Relaxed structures from a DFT study of the asymmetric 67° grain boundary (1 -2 0)/(-1 -4 2) in MnP-type RhSi

They can include metastable forms and reference structures, such as a clean host or a free molecule. Learned potentials proposed many of the starting structures, and made any amorphous part.

A form of the boundary (160 Rh and 160 Si atoms), relaxed in r2SCAN:
320
Lattice="12.7749 0 -0.0025 6.3697 11.4965 0.0062 1.642 -3.3436 30.157" pbc="T T T"
Rh 7.675 2.856 0.025
Rh 5.069 8.622 0.044
Si 9.204 9.615 0.267
Si 15.585 9.587 0.31
Si 5.992 4.547 0.457
Si 12.426 4.562 0.466
Rh 8.273 5.536 0.741
Rh 14.674 5.539 0.742
Rh 10.858 11.307 0.71
Rh 17.247 11.29 0.76
Si 6.741 0.756 1.02
Si 13.144 0.773 1.003
Si 9.931 7.232 1.201
Si 16.332 7.226 1.262
Rh 5.081 2.468 1.456
Rh 11.483 2.47 1.472
Rh 7.66 8.208 1.478
Rh 14.06 8.197 1.555
Si 2.82 3.435 1.737
Si 9.234 3.442 1.747
Si 5.982 9.888 2.014
Si 12.364 9.892 1.968
Rh 10.885 5.142 2.222
Rh 8.288 10.863 2.221
Rh 4.468 5.126 2.254
Rh 14.669 10.851 2.296
Si 6.712 6.122 2.475
Si 13.158 6.117 2.521
Si 9.961 1.021 2.734
Si 3.549 1.067 2.68
Rh 7.666 2.036 2.936
Rh 14.096 2.031 2.958
Rh 11.462 7.799 2.963
Rh 5.073 7.791 3.064
Si 9.213 8.779 3.232
Si 15.624 8.793 3.306
Si 5.995 3.715 3.441
Si 12.463 3.764 3.399
Rh 8.284 4.724 3.653
Rh 14.667 4.698 3.741
Rh 10.854 10.456 3.769
Rh 17.336 10.467 3.834
Si 0.444 -0.094 3.983
Si 6.694 -0.051 3.968
Si 9.949 6.411 4.225
Si 16.328 6.373 4.239
Rh 11.593 1.693 4.338
Rh 5.044 1.631 4.441
Rh 7.666 7.379 4.435
Rh 14.058 7.358 4.532
Si 9.186 2.642 4.64
Si 2.799 2.544 4.777
Si 12.282 8.966 4.966
Rh 10.872 4.328 5.145
Si 6.063 9.057 5.11
Rh 4.457 4.261 5.249
Rh 14.576 10.016 5.19
Rh 8.348 10.003 5.256
Si 6.714 5.354 5.377
Si 13.132 5.31 5.544
Rh 7.578 1.221 5.793
Si 3.639 0.22 5.882
Rh 5.093 6.986 5.946
Rh 14.087 1.106 6.107
Rh 11.427 6.892 6.097
Si 9.18 7.858 6.212
Si 11.764 0.285 6.273
Si 12.451 2.909 6.279
Si 15.609 8.036 6.298
Si 5.905 2.689 6.422
Rh 8.289 4.033 6.453
Rh 10.231 1.99 6.705
Rh 14.621 3.848 6.707
Si 9.299 -0.155 6.814
Si 12.903 10.596 6.838
Rh 10.805 9.548 6.865
Rh 17.413 9.671 6.952
Si 16.258 5.504 7.089
Si 7.163 10.314 7.277
Si 10.287 5.104 7.376
Rh 14.004 6.571 7.452
Rh 5.061 0.625 7.869
Si 6.569 4.747 7.883
Rh 14.578 9.474 8.008
Rh 4.484 3.412 8.128
Si 12.331 8.126 8.09
Si 2.186 2.088 8.16
Rh 7.253 2.415 8.504
Si 8.776 7.432 8.487
Rh 16.534 7.464 8.499
Si 11.433 2.091 8.688
Rh 6.459 6.876 8.873
Rh 12.187 -0.165 9.036
Rh 9.478 0.675 9.015
Si 3.523 -0.706 9.122
Si 7.149 0.046 9.062
Si 13.687 4.672 9.056
Rh 8.619 5.07 9.158
Si 4.557 5.445 9.296
Si 18.167 8.976 9.37
Rh 7.821 9.47 9.429
Rh 11.312 4.295 9.524
Rh 10.532 8.625 9.732
Si 9.272 2.858 9.831
Si 14.625 8.109 9.912
Rh 13.391 2.347 10.019
Rh 3.307 1.523 10.136
Si 5.61 2.09 10.077
Rh 12.661 6.749 10.146
Si 10.307 6.291 10.383
Si 1.332 0.103 10.517
Rh 15.308 5.903 10.576
Si 10.51 -0.619 10.741
Rh 5.395 -0.308 10.724
Si 6.677 5.507 10.765
Rh 8.136 -1.141 10.872
Si 15.04 3.585 11.203
Rh 4.621 4.076 11.161
Si 12.496 8.917 11.229
Rh 7.342 3.275 11.315
Rh 16.624 8.539 11.312
Si 11.444 2.843 11.488
Si 8.862 8.275 11.473
Rh 6.526 7.72 11.674
Rh 9.451 1.451 11.834
Rh 12.135 0.592 12.011
Si 7.096 0.883 11.965
Rh 8.659 5.88 12.1
Si 17.288 6.336 12.082
Si 3.44 0.174 12.166
Si 13.664 5.592 12.243
Rh 11.332 5.066 12.41
Rh 1.462 -1.223 12.509
Rh 10.528 9.435 12.738
Si 18.252 9.726 12.659
Si 9.325 3.653 12.795
Rh 13.41 3.206 12.948
Si 14.635 9.003 12.867
Si 5.684 2.887 13.047
Rh 3.329 2.359 13.166
Rh 12.629 7.618 13.263
Si 10.279 7.095 13.421
Si 14.1 0.954 13.548
Rh 15.331 6.8 13.525
Si 6.679 6.364 13.634
Si 10.508 0.239 13.743
Rh 5.439 0.524 13.669
Rh 8.151 -0.311 13.851
Rh 4.656 4.96 14.05
Rh 7.357 4.126 14.246
Si 15.077 4.425 14.19
Si 12.507 9.786 14.286
Si 11.455 3.696 14.404
Rh 16.619 9.371 14.374
Si 8.904 9.102 14.477
Rh 6.548 8.551 14.605
Rh 9.451 2.285 14.778
Si 7.115 1.714 14.935
Rh 12.139 1.46 15.031
Si 17.32 7.162 15.023
Si 3.461 1.011 15.137
Rh 8.641 6.712 15.128
Si 13.665 6.459 15.224
Rh 11.33 5.888 15.381
Rh 14.233 -0.379 15.554
Si 11.876 -0.929 15.682
Rh 4.162 -1.199 15.785
Si 9.326 4.476 15.756
Si 8.273 -1.614 15.874
Rh 13.423 4.047 15.913
Si 5.703 3.748 15.97
Rh 16.125 3.213 16.109
Rh 12.63 8.484 16.309
Si 10.272 7.933 16.417
Si 14.101 1.808 16.526
Rh 15.342 7.648 16.491
Rh 5.449 1.372 16.634
Si 6.681 7.219 16.611
Si 10.502 1.077 16.739
Rh 8.152 0.554 16.897
Rh 17.452 5.813 16.993
Si 15.097 5.286 17.112
Rh 7.37 4.967 17.211
Si 6.146 -0.831 17.292
Rh 10.253 -1.263 17.422
Si 11.456 4.519 17.364
Si 2.529 -1.554 17.501
Rh 9.449 3.106 17.749
Rh 19.318 9.395 17.651
Si 7.116 2.58 17.916
Si 17.34 7.998 17.994
Si 3.493 1.837 18.078
Rh 12.122 2.293 18.06
Rh 8.646 7.58 18.148
Si 13.685 7.289 18.195
Rh 11.33 6.721 18.325
Rh 14.255 0.452 18.485
Si 11.918 -0.103 18.687
Si 9.337 5.329 18.671
Rh 4.157 -0.367 18.847
Rh 13.438 4.898 18.844
Si 8.285 -0.744 18.93
Rh 16.16 4.096 18.999
Si 5.741 4.588 18.957
Rh 12.645 9.314 19.287
Si 14.103 2.665 19.395
Rh 15.386 8.48 19.436
Si 10.271 8.791 19.419
Rh 5.472 2.269 19.584
Si 19.448 8.069 19.643
Si 10.474 1.882 19.777
Rh 8.12 1.423 20.014
Rh 17.473 6.65 20.023
Rh 7.39 5.825 20.14
Si 15.171 6.082 20.083
Si 6.155 0.064 20.247
Si 11.508 5.314 20.328
Rh 10.248 -0.452 20.427
Rh 9.468 3.878 20.635
Rh 12.96 -1.298 20.73
Si 2.613 -0.803 20.79
Si 16.224 2.727 20.863
Rh 12.161 3.102 21.001
Si 17.258 8.878 21.037
Si 7.093 3.5 21.104
Rh 11.303 7.498 21.145
Si 13.632 8.126 21.098
Rh 8.593 8.337 21.123
Rh 14.322 1.297 21.286
Si 9.347 6.081 21.472
Rh 4.247 0.709 21.66
Si 12.004 0.741 21.673
Rh 13.528 5.758 21.655
Rh 16.296 4.76 22.032
Si 18.594 6.085 21.999
Si 8.45 0.046 22.069
Rh 6.203 -1.302 22.152
Si 14.212 3.426 22.276
Rh 15.72 7.547 22.291
Rh 6.777 1.601 22.707
Si 10.494 3.068 22.784
Si 13.618 -2.142 22.882
Si 4.523 2.668 23.071
Rh 3.368 -1.499 23.207
Si 7.878 -2.424 23.321
Rh 9.975 -1.376 23.294
Si 11.482 8.327 23.346
Rh 6.16 4.325 23.453
Rh 10.549 6.183 23.454
Rh 12.491 4.139 23.706
Si 14.875 5.484 23.737
Si 5.172 0.136 23.862
Si 11.601 0.315 23.948
Si 8.33 5.263 23.88
Si 9.017 7.887 23.886
Rh 9.353 1.28 24.062
Rh 19.469 7.066 24.05
Rh 15.688 1.186 24.213
Si 17.142 7.952 24.278
Rh 13.202 6.951 24.366
Si 7.648 2.862 24.616
Si 14.067 2.819 24.782
Rh 12.433 -1.831 24.904
Rh 16.324 3.912 24.91
Rh 6.204 -1.844 24.97
Si 14.717 -0.885 25.05
Rh 9.909 3.845 25.015
Si 8.498 -0.794 25.193
Si 17.982 5.628 25.382
Si 11.594 5.53 25.519
Rh 6.723 0.814 25.628
Rh 13.115 0.793 25.725
Rh 15.737 6.542 25.719
Rh 9.187 6.479 25.821
Si 4.452 1.799 25.92
Si 10.831 1.761 25.935
Si 14.087 8.224 26.191
Si 20.337 8.266 26.177
Rh 3.445 -2.295 26.326
Rh 9.927 -2.284 26.39
Rh 6.113 3.474 26.418
Rh 12.496 3.449 26.507
Si 14.785 4.458 26.719
Si 8.317 4.409 26.761
Si 5.157 -0.62 26.854
Si 11.568 -0.607 26.928
Rh 15.708 0.381 27.096
Rh 9.319 0.374 27.196
Rh 6.685 6.141 27.202
Rh 13.115 6.136 27.224
Si 10.819 7.151 27.426
Si 17.232 7.105 27.48
Si 7.623 2.055 27.639
Si 14.069 2.05 27.685
Rh 6.112 -2.679 27.864
Rh 12.493 -2.69 27.938
Rh 9.895 3.031 27.938
Rh 16.313 3.046 27.905
Si 14.798 -1.715 28.146
Si 8.416 -1.72 28.192
Si 11.547 4.73 28.412
Si 17.96 4.737 28.422
Rh 6.721 -0.025 28.604
Rh 13.12 -0.036 28.681
Rh 9.298 5.703 28.687
Rh 15.7 5.704 28.703
Si 4.449 0.947 28.897
Si 10.849 0.94 28.958
Si 14.039 7.416 29.139
Si 7.637 7.399 29.157
Rh 3.534 -3.117 29.399
Rh 9.922 -3.134 29.45
Rh 6.107 2.633 29.417
Rh 12.508 2.637 29.419
Si 8.355 3.611 29.694
Si 14.788 3.626 29.703
Si 5.196 -1.415 29.849
Si 11.576 -1.442 29.892
Rh 15.712 -0.45 30.116
Rh 13.106 5.316 30.135

A form of the boundary (166 Rh and 166 Si atoms), relaxed in r2SCAN:
332
Lattice="12.7749 0 0.0069 6.3697 11.4965 0.0089 -0.6478 2.3646 31.2989" pbc="T T T"
Rh 8.271 8.631 0.025
Si 5.994 9.612 0.274
Si 12.394 9.609 0.278
Si 9.213 4.547 0.447
Si 2.828 4.557 0.474
Rh 5.079 5.537 0.731
Rh 11.474 5.531 0.731
Rh 7.664 11.301 0.728
Rh 14.053 11.294 0.773
Si 3.568 0.771 1.01
Si 9.943 0.768 1.02
Si 6.724 7.231 1.208
Si 13.127 7.223 1.214
Rh 1.903 2.461 1.498
Rh 8.285 2.463 1.483
Rh 4.47 8.205 1.48
Rh 10.866 8.202 1.51
Si 12.416 3.412 1.745
Si 6.003 3.452 1.775
Si 9.199 9.906 1.96
Si 15.58 9.9 1.995
Rh 7.673 5.139 2.197
Rh 11.463 10.871 2.24
Rh 14.069 5.116 2.251
Rh 17.843 10.862 2.261
Si 3.55 6.09 2.518
Si 9.931 6.115 2.488
Si 6.743 1.094 2.723
Si 13.152 1.059 2.722
Rh 4.488 2.031 2.996
Rh 10.872 2.018 3.006
Rh 8.267 7.804 2.98
Rh 14.666 7.823 2.967
Si 6.012 8.782 3.228
Si 12.41 8.805 3.268
Si 9.232 3.707 3.378
Si 2.851 3.736 3.494
Rh 11.482 4.685 3.654
Rh 7.675 10.46 3.733
Rh 14.009 10.534 3.736
Rh 5.076 4.704 3.772
Si 9.919 11.424 3.987
Si 16.281 11.486 4.005
Si 13.137 6.349 4.124
Si 6.693 6.407 4.158
Rh 4.461 7.382 4.417
Rh 10.882 7.365 4.417
Rh 1.87 1.621 4.495
Rh 8.259 1.677 4.543
Si 12.406 2.609 4.77
Si 5.968 2.665 4.821
Si 9.18 9.044 4.951
Si 15.525 8.991 5.048
Rh 7.665 4.339 5.062
Rh 14.105 4.237 5.227
Rh 17.869 10.059 5.186
Rh 11.459 9.988 5.312
Si 9.974 5.235 5.417
Rh 14.689 6.953 5.749
Si 6.787 11.731 5.748
Si 3.715 5.358 5.77
Si 12.991 11.837 5.75
Rh 4.4 1.173 5.863
Rh 8.278 6.951 5.871
Rh 10.892 1.203 6.1
Si 6.008 7.927 6.118
Si 12.498 7.942 6.16
Rh 15.171 10.985 6.251
Si 2.907 2.927 6.52
Si 9.15 3.035 6.512
Rh 5.146 3.795 6.81
Rh 11.474 3.81 6.753
Rh 7.635 9.649 6.759
Si 13.07 5.599 6.933
Si 9.869 10.59 7.015
Si 7.46 5.088 7.208
Rh 10.81 6.458 7.2
Si 17.285 10.561 7.355
Rh 1.843 0.814 7.572
Si 13.446 10.129 7.602
Si 12.448 1.825 7.823
Si 9.05 7.972 7.952
Rh 11.416 8.986 8.017
Rh 14.073 3.611 8.062
Si 9.441 1.286 8.246
Si 5.495 7.417 8.3
Rh 14.112 7.891 8.252
Rh 7.041 0.89 8.488
Rh 4.298 1.712 8.477
Rh 3.544 6 8.523
Rh 8.407 3.447 8.932
Si 10.452 4.841 8.879
Rh 15.456 10.451 8.988
Si 11.403 11.112 9.012
Rh 6.283 5.329 9.09
Si 14.041 5.72 9.126
Si 7.722 10.251 9.092
Rh 5.396 9.709 9.286
Si 6.004 2.957 9.388
Si 16.152 8.175 9.52
Rh 11.033 2.632 9.608
Si 2.327 2.173 9.748
Rh 7.491 7.867 9.815
Si 12.458 7.61 9.882
Rh 10.188 7.064 10
Rh 6.708 12.236 10.026
Si 17.144 11.719 10.233
Si 8.272 5.575 10.305
Rh 9.381 11.464 10.417
Si 4.479 4.9 10.542
Si 13.545 11.04 10.479
Rh 12.244 5.198 10.623
Rh 2.174 4.357 10.785
Rh 11.495 9.653 10.886
Si 9.141 9.093 11.011
Si 12.944 2.923 11.104
Rh 14.189 8.777 11.087
Rh 4.29 2.56 11.246
Si 9.361 2.289 11.284
Si 5.517 8.297 11.275
Rh 7.04 1.77 11.379
Rh 3.509 6.942 11.607
Si 13.934 6.442 11.839
Rh 6.205 6.079 11.86
Rh 15.485 11.377 11.926
Si 11.39 11.856 11.875
Si 10.3 5.683 11.993
Si 7.731 11.086 12.095
Rh 5.39 10.535 12.192
Rh 8.318 4.297 12.344
Si 5.975 3.739 12.49
Rh 10.989 3.447 12.605
Si 16.16 9.138 12.598
Rh 7.486 8.712 12.746
Si 2.317 2.995 12.76
Si 12.542 8.44 12.828
Rh 10.189 7.883 12.943
Rh 0.32 1.613 13.099
Si 10.732 1.087 13.251
Rh 9.4 12.285 13.347
Si 8.178 6.464 13.369
Si 13.533 11.904 13.43
Rh 12.284 6.055 13.518
Si 4.564 5.753 13.563
Rh 2.213 5.213 13.702
Rh 11.517 10.477 13.824
Si 9.164 9.926 14.001
Si 12.97 3.802 14.121
Rh 14.208 9.655 14.065
Rh 4.314 3.37 14.182
Si 5.518 9.197 14.208
Si 9.363 3.115 14.32
Rh 7.019 2.573 14.457
Rh 3.516 7.809 14.609
Si 5.019 1.156 14.847
Rh 6.207 6.962 14.829
Si 13.95 7.274 14.762
Si 10.312 6.538 14.956
Rh 15.474 12.231 14.983
Si 7.749 11.942 15.058
Rh 5.401 11.392 15.165
Rh 8.306 5.144 15.394
Si 5.949 4.578 15.502
Rh 11.013 4.319 15.605
Si 16.17 9.999 15.593
Si 2.344 3.876 15.705
Rh 7.5 9.557 15.693
Si 12.565 9.298 15.796
Rh 10.208 8.732 15.904
Rh 13.112 2.484 16.134
Si 10.765 1.934 16.24
Rh 3.04 1.645 16.316
Si 8.202 7.338 16.342
Si 4.564 6.602 16.536
Rh 12.306 6.914 16.47
Si 13.495 12.72 16.452
Rh 14.998 6.067 16.69
Rh 11.495 11.303 16.841
Si 9.151 10.761 16.978
Si 12.996 4.679 17.091
Rh 14.2 10.506 17.116
Rh 4.306 4.22 17.233
Si 5.544 10.074 17.177
Si 9.35 3.95 17.297
Rh 6.997 3.399 17.474
Rh 16.301 8.663 17.596
Si 13.95 8.123 17.736
Rh 6.23 7.821 17.78
Si 4.981 1.972 17.868
Si 10.336 7.412 17.929
Rh 9.114 1.591 17.952
Si 7.782 12.789 18.048
Rh 18.194 12.263 18.2
Rh 8.325 5.993 18.355
Si 5.972 5.435 18.471
Si 16.196 10.881 18.539
Rh 11.028 5.164 18.552
Si 2.353 4.738 18.701
Rh 7.525 10.429 18.693
Si 12.538 10.137 18.809
Rh 10.195 9.579 18.955
Rh 13.124 3.341 19.106
Si 10.782 2.79 19.203
Si 8.214 8.193 19.305
Si 7.124 2.019 19.423
Rh 3.029 2.499 19.373
Rh 12.308 7.797 19.438
Si 4.58 7.434 19.46
Rh 15.004 6.934 19.691
Rh 11.474 12.106 19.919
Si 12.997 5.579 20.024
Si 9.152 11.587 20.014
Rh 14.224 11.316 20.052
Rh 4.325 5.099 20.211
Si 5.57 10.953 20.195
Si 9.373 4.783 20.287
Rh 7.019 4.223 20.412
Rh 16.339 9.518 20.513
Rh 6.269 8.678 20.676
Si 4.968 2.836 20.819
Si 14.035 8.976 20.756
Rh 9.133 2.412 20.882
Si 10.242 8.301 20.993
Si 1.369 2.157 21.065
Rh 11.806 1.64 21.272
Rh 8.325 6.812 21.298
Si 6.055 6.266 21.416
Rh 11.023 6.009 21.483
Si 16.187 11.703 21.55
Rh 7.481 11.244 21.69
Si 2.362 5.701 21.779
Si 12.51 10.919 21.911
Rh 13.118 4.167 22.012
Si 10.792 3.625 22.206
Si 4.473 8.156 22.173
Rh 12.231 8.547 22.208
Si 7.111 2.764 22.287
Rh 3.058 3.425 22.31
Si 8.062 9.035 22.419
Rh 10.107 10.429 22.366
Rh 14.97 7.876 22.775
Rh 14.216 12.164 22.821
Rh 11.473 12.986 22.81
Rh 4.402 5.985 23.046
Si 13.019 6.459 22.998
Si 9.073 12.59 23.052
Rh 4.441 10.265 23.236
Rh 7.098 4.89 23.282
Si 9.464 5.903 23.346
Si 6.066 12.051 23.475
Si 5.067 3.747 23.696
Rh 16.671 13.062 23.726
Si 1.229 3.315 23.943
Rh 7.704 7.418 24.098
Si 11.054 8.788 24.091
Si 8.644 3.286 24.283
Si 5.444 8.277 24.365
Rh 10.879 4.227 24.539
Rh 7.04 10.065 24.545
Rh 13.368 10.081 24.488
Si 9.363 10.84 24.786
Si 15.607 10.949 24.778
Rh 3.342 2.89 25.047
Si 6.016 5.934 25.138
Si 12.506 5.948 25.18
Rh 7.622 12.673 25.198
Rh 10.236 6.924 25.427
Rh 14.114 12.703 25.435
Si 5.523 2.039 25.548
Rh 3.824 6.922 25.549
Si 14.799 8.518 25.528
Si 11.727 2.145 25.55
Si 8.54 8.641 25.881
Rh 7.055 3.888 25.986
Rh 0.644 3.817 26.112
Rh 4.408 9.639 26.071
Rh 10.849 9.537 26.236
Si 9.334 4.831 26.347
Si 2.989 4.885 26.25
Si 12.546 11.211 26.477
Si 6.107 11.267 26.528
Rh 10.255 12.199 26.756
Rh 16.644 12.255 26.803
Rh 7.632 6.51 26.881
Rh 14.053 6.494 26.881
Si 11.821 7.469 27.141
Si 5.377 7.527 27.174
Si 2.233 2.39 27.293
Si 8.595 2.451 27.311
Rh 13.438 9.172 27.527
Rh 4.505 3.342 27.562
Rh 10.838 3.416 27.565
Rh 7.032 9.191 27.645
Si 15.662 10.14 27.804
Si 9.282 10.168 27.921
Si 6.103 5.071 28.03
Si 12.502 5.094 28.07
Rh 3.848 6.053 28.332
Rh 10.247 6.072 28.318
Rh 14.025 11.845 28.302
Rh 7.642 11.858 28.292
Si 5.362 12.817 28.576
Si 11.771 12.782 28.575
Si 8.583 7.761 28.81
Si 14.964 7.785 28.781
Rh 0.671 3.014 29.037
Rh 4.444 8.759 29.047
Rh 7.051 3.005 29.058
Rh 10.84 8.737 29.101
Si 2.934 3.976 29.303
Si 9.315 3.97 29.338
Si 12.511 10.424 29.523
Si 6.098 10.464 29.553
Rh 7.647 5.674 29.788
Rh 14.044 5.67 29.818
Rh 10.229 11.413 29.815
Rh 16.61 11.415 29.8
Si 11.79 6.645 30.091
Si 5.386 6.653 30.084
Si 8.57 13.108 30.278
Si 14.946 13.105 30.288
Rh 4.461 2.582 30.525
Rh 10.85 2.575 30.57
Rh 7.04 8.345 30.567
Rh 13.435 8.338 30.567
Si 15.685 9.319 30.824
Si 9.301 9.329 30.851
Si 6.12 4.267 31.021
Si 12.519 4.264 31.024
Rh 3.842 5.23 31.294
Rh 10.242 5.245 31.274
Rh 14.024 11.011 31.303
